Relaxed crystal structures

KLa2Pt3As3 (P-6m2), relaxed in r2SCAN:
{"group": "P-6m2", "cell": {"a": 4.297, "c": 13.437}, "sites": [["K", "1b", 0, 0, 0.5], ["La", "2g", 0, 0, 0.1606], ["Pt", "1c", "1/3", "2/3", 0], ["As", "1e", "2/3", "1/3", 0], ["Pt", "2i", "2/3", "1/3", 0.3108], ["As", "2h", "1/3", "2/3", 0.3106]]}

LaPtAs (P-6m2), relaxed in r2SCAN:
{"group": "P-6m2", "cell": {"a": 4.365, "c": 4.104}, "sites": [["La", "1a", 0, 0, 0], ["Pt", "1d", "1/3", "2/3", 0.5], ["As", "1f", "2/3", "1/3", 0.5]]}

RbLa2Pt3As3 (P-6m2), relaxed in r2SCAN:
{"group": "P-6m2", "cell": {"a": 4.302, "c": 13.779}, "sites": [["Rb", "1b", 0, 0, 0.5], ["La", "2g", 0, 0, 0.1565], ["Pt", "1c", "1/3", "2/3", 0], ["As", "1e", "2/3", "1/3", 0], ["Pt", "2i", "2/3", "1/3", 0.3032], ["As", "2h", "1/3", "2/3", 0.3022]]}

KLa2Pt3As3 (P3m1), relaxed in r2SCAN:
{"group": "P3m1", "cell": {"a": 4.295, "c": 13.466}, "sites": [["K", "1a", 0, 0, 0.5], ["La", "1a", 0, 0, 0.1623], ["La", "1a", 0, 0, 0.8414], ["Pt", "1b", "1/3", "2/3", 1.0056], ["As", "1c", "2/3", "1/3", -0.002], ["Pt", "1c", "2/3", "1/3", 0.3139], ["As", "1b", "1/3", "2/3", 0.3082], ["Pt", "1b", "1/3", "2/3", 0.694], ["As", "1c", "2/3", "1/3", 0.6858]]}

LaOs2As2 (I4/mmm), relaxed in r2SCAN:
{"group": "I4/mmm", "cell": {"a": 4.207, "c": 10.945}, "sites": [["La", "2a", 0, 0, 0], ["Os", "4d", 0, 0.5, 0.25], ["As", "4e", 0, 0, 0.3618]]}

LiLaPtAs2 (P4/nmm), relaxed in r2SCAN:
{"group": "P4/nmm", "origin": 2, "cell": {"a": 4.464, "c": 10.247}, "sites": [["La", "2c", 0.25, 0.25, 0.2664], ["Li", "2a", 0.75, 0.25, 0], ["As", "2c", 0.25, 0.25, 0.8598], ["As", "2b", 0.75, 0.25, 0.5], ["Pt", "2c", 0.25, 0.25, 0.6102]]}
